Relaxed structures: P63/mmc Co(0001) on P21/m ZrS3(001)

11 cells of Co(0001) on 3 of ZrS3(001), with [14-50] along [1-10]; the film is strained by +1.6% and −4.7% in the plane and +1.7% along its normal. The learned potential PET-MAD placed the film on the substrate, for up to three pairs of terminations. DFT then relaxed up to 6 Å on each side of the interface, with the rest of the substrate held and the rest of the film rigid, and the same atoms of each slab alone.

The interface (Co66S54Zr18), relaxed in r2SCAN+rVV10:
138
Lattice="3.6367 5.1429 0 -7.2734 5.1429 0 0 0 50.4" pbc="T T F"
S -2.734 1.978 7.32
S 0.903 1.978 7.32
S -6.364 5.057 7.313
S -2.727 5.057 7.313
S 0.91 5.057 7.313
S -2.734 7.121 7.32
Zr -0.911 0.947 8.889
Zr -4.548 6.089 8.889
Zr -0.911 6.089 8.889
S -4.546 3.519 9.801
S -0.909 3.518 9.801
S -4.546 8.661 9.801
S -6.365 6.085 10.753
S -2.728 6.085 10.753
S 0.908 6.085 10.753
Zr -2.727 3.515 11.664
Zr 0.909 3.515 11.664
Zr -2.727 8.658 11.664
S -0.909 2.474 13.224
S -4.546 4.537 13.244
S -0.909 4.537 13.244
S 2.728 4.537 13.244
S -4.546 7.617 13.224
S -0.909 7.617 13.224
S -2.727 3.149 16.284
S 0.909 3.149 16.284
S -6.364 6.229 16.264
S -2.727 6.229 16.264
S 0.909 6.229 16.264
S -2.727 8.292 16.284
Zr -0.909 2.108 17.844
Zr -4.546 7.251 17.844
Zr -0.909 7.251 17.844
S -4.546 4.681 18.741
S -0.909 4.681 18.741
S 2.728 4.681 18.741
S -2.727 2.108 19.713
S 0.909 2.108 19.713
S -2.727 7.251 19.713
Zr -6.364 4.681 20.61
Zr -2.727 4.681 20.61
Zr 0.909 4.681 20.61
S -4.546 3.64 22.17
S -0.909 3.64 22.17
S -4.546 5.703 22.19
S -0.909 5.703 22.19
S 2.728 5.703 22.19
S -4.546 8.783 22.17
S -2.727 2.251 25.21
S 0.909 2.251 25.21
S -2.727 4.315 25.23
S 0.909 4.315 25.23
S -2.727 7.394 25.21
S -2.727 9.458 25.23
Zr -4.546 3.274 26.79
Zr -0.909 3.274 26.79
Zr -4.546 8.417 26.79
S -0.876 0.724 27.736
S -4.605 5.838 27.717
S -0.907 5.837 27.685
S -2.749 3.26 28.622
S 0.938 3.283 28.64
S -2.751 8.424 28.645
Zr -2.761 5.766 29.524
Zr 0.922 5.877 29.574
Zr -6.37 5.883 29.694
S -0.906 4.517 30.864
S -0.973 7.035 30.888
S -0.863 2.298 31.002
S -4.413 7.068 31.041
S -4.665 4.434 31.142
S 2.625 4.72 31.145
Co -5.123 5.956 32.756
Co -4.457 8.331 32.868
Co -1.845 2.236 33.049
Co 0.462 2.693 33.039
Co -3.446 4.125 33.044
Co 1.149 5.036 32.991
Co -2.806 6.498 33.024
Co -0.152 0.4 33.063
Co -1.158 4.584 33.084
Co -0.506 6.917 33.063
Co -2.129 8.831 33.101
Co 2.439 4.509 34.949
Co -3.86 5.471 34.928
Co -5.484 7.313 34.9
Co -0.549 1.717 34.999
Co -2.191 3.578 35.005
Co 0.134 4.047 34.989
Co -6.149 5.016 34.99
Co -1.546 5.924 34.992
Co 0.779 6.372 34.993
Co -3.198 7.816 34.965
Co -0.859 8.251 34.994
Co -0.165 0.404 37.023
Co -1.813 2.285 37.043
Co 0.507 2.739 37.005
Co -3.472 4.164 37.019
Co -1.148 4.619 37.035
Co 1.165 5.087 37.031
Co -5.12 6.025 37.033
Co -2.81 6.493 37.01
Co -0.491 6.958 37.038
Co -4.467 8.359 37.021
Co -2.147 8.825 37.017
Co -0.527 1.75 39.014
Co -2.18 3.62 39.014
Co 0.135 4.088 39.014
Co 2.449 4.555 39.014
Co -6.147 5.023 39.014
Co -3.833 5.49 39.014
Co -1.518 5.958 39.014
Co 0.796 6.425 39.014
Co -5.486 7.36 39.014
Co -3.171 7.828 39.014
Co -0.857 8.295 39.014
Co -0.196 0.347 41.049
Co -1.849 2.217 41.049
Co 0.465 2.685 41.049
Co -3.502 4.088 41.049
Co -1.188 4.555 41.049
Co 1.126 5.022 41.049
Co -5.155 5.958 41.049
Co -2.841 6.425 41.049
Co -0.527 6.893 41.049
Co -4.494 8.295 41.049
Co -2.18 8.763 41.049
Co -0.527 1.75 43.084
Co -2.18 3.62 43.084
Co 0.135 4.088 43.084
Co 2.449 4.555 43.084
Co -6.147 5.023 43.084
Co -3.833 5.49 43.084
Co -1.518 5.958 43.084
Co 0.796 6.425 43.084
Co -5.486 7.36 43.084
Co -3.171 7.828 43.084
Co -0.857 8.295 43.084

The strained slab of P63/mmc Co(0001) alone (Co66), relaxed in r2SCAN+rVV10:
66
Lattice="3.6367 5.1429 0 -7.2734 5.1429 0 0 0 24" pbc="T T F"
Co -0.183 0.394 7.009
Co -1.836 2.264 7.009
Co 0.479 2.731 7.009
Co -3.489 4.134 7.009
Co -1.175 4.601 7.009
Co 1.14 5.069 7.009
Co -5.142 6.004 7.009
Co -2.828 6.471 7.009
Co -0.513 6.939 7.009
Co -4.481 8.342 7.009
Co -2.166 8.809 7.009
Co -0.529 1.742 8.96
Co -2.182 3.613 8.96
Co 0.132 4.08 8.96
Co 2.446 4.548 8.96
Co -6.15 5.015 8.96
Co -3.836 5.483 8.96
Co -1.521 5.95 8.96
Co 0.793 6.418 8.96
Co -5.489 7.353 8.96
Co -3.174 7.82 8.96
Co -0.86 8.288 8.96
Co -0.167 0.446 11.028
Co -1.82 2.316 11.028
Co 0.495 2.783 11.028
Co -3.473 4.186 11.028
Co -1.158 4.654 11.028
Co 1.156 5.121 11.028
Co -5.126 6.056 11.028
Co -2.811 6.524 11.028
Co -0.497 6.991 11.028
Co -4.464 8.394 11.028
Co -2.15 8.861 11.028
Co -0.522 1.779 13.018
Co -4.49 3.182 13.018
Co -2.175 3.649 13.018
Co 0.139 4.117 13.018
Co 2.453 4.584 13.018
Co -6.143 5.052 13.018
Co -3.829 5.519 13.018
Co -1.514 5.987 13.018
Co 0.8 6.455 13.018
Co -5.482 7.39 13.018
Co -3.167 7.857 13.018
Co -0.192 0.377 15.053
Co -1.845 2.247 15.053
Co 0.469 2.714 15.053
Co -3.498 4.117 15.053
Co -1.184 4.584 15.053
Co 1.131 5.052 15.053
Co -5.151 5.987 15.053
Co -2.837 6.455 15.053
Co -0.522 6.922 15.053
Co -4.49 8.325 15.053
Co -2.175 8.792 15.053
Co -0.522 1.779 17.088
Co -4.49 3.182 17.088
Co -2.175 3.649 17.088
Co 0.139 4.117 17.088
Co 2.453 4.584 17.088
Co -6.143 5.052 17.088
Co -3.829 5.519 17.088
Co -1.514 5.987 17.088
Co 0.8 6.455 17.088
Co -5.482 7.39 17.088
Co -3.167 7.857 17.088
